Relaxed structures from a DFT study of these cases:
- a bilayer of WSSe (Se-W-S from the bottom) on WSSe (S-W-Se from the bottom) in AbA BcB stacking; sites lettered from the bottom, anions in capitals
- a bilayer of WSSe (Se-W-S from the bottom) on WSSe (S-W-Se from the bottom) midway between AbA BcB and AbA CaC stacking; sites lettered from the bottom, anions in capitals

They can include metastable forms, forms that only their symmetry keeps from distorting, and reference structures, such as a clean host or a free molecule. Many lattices were held, and may come from another functional.

A free-standing sheet (2 S, 2 Se and 2 W atoms), relaxed in r2SCAN+rVV10:
6
Lattice="2.803 -1.6183 0 2.803 1.6183 0 0 0 24" pbc="T T F"
S 0 0 7.1
W 1.869 0 8.631
Se 0 0 10.333
Se 1.869 0 13.667
W 3.737 0 15.368
S 1.869 0 16.9

A free-standing sheet (2 S, 2 Se and 2 W atoms), relaxed in r2SCAN+rVV10 with the layers' lateral shift held:
6
Lattice="2.803 -1.6183 0 2.803 1.6183 0 0 0 24" pbc="T T F"
S 0 0 7.052
W 1.869 0 8.584
Se 0 0 10.285
Se 2.803 0 13.715
W 4.672 0 15.416
S 2.803 0 16.948

A free-standing sheet (2 S, 2 Se and 2 W atoms), relaxed in rev-vdW-DF2:
6
Lattice="2.8004 -1.6168 0 2.8004 1.6168 0 0 0 24" pbc="T T F"
S 0 0 7.114
W 1.867 0 8.659
Se 0 0 10.381
Se 1.867 0 13.619
W 3.734 0 15.34
S 1.867 0 16.886

A free-standing sheet (2 S, 2 Se and 2 W atoms), relaxed in rev-vdW-DF2 with the layers' lateral shift held:
6
Lattice="2.8004 -1.6168 0 2.8004 1.6168 0 0 0 24" pbc="T T F"
S 0 0 7.061
W 1.867 0 8.606
Se 0 0 10.328
Se 2.801 0 13.672
W 4.667 0 15.394
S 2.8 0 16.939

A free-standing sheet (2 S, 2 Se and 2 W atoms), relaxed in LDA:
6
Lattice="2.7634 -1.5954 0 2.7634 1.5954 0 0 0 24" pbc="T T F"
S 0 0 7.195
W 1.842 0 8.725
Se 0 0 10.432
Se 1.842 0 13.568
W 3.685 0 15.274
S 1.842 0 16.805

A free-standing sheet (2 S, 2 Se and 2 W atoms), relaxed in LDA with the layers' lateral shift held:
6
Lattice="2.7634 -1.5954 0 2.7634 1.5954 0 0 0 24" pbc="T T F"
S 0 0 7.126
W 1.842 0 8.657
Se 0 0 10.363
Se 2.764 0 13.637
W 4.606 0 15.343
S 2.763 0 16.874
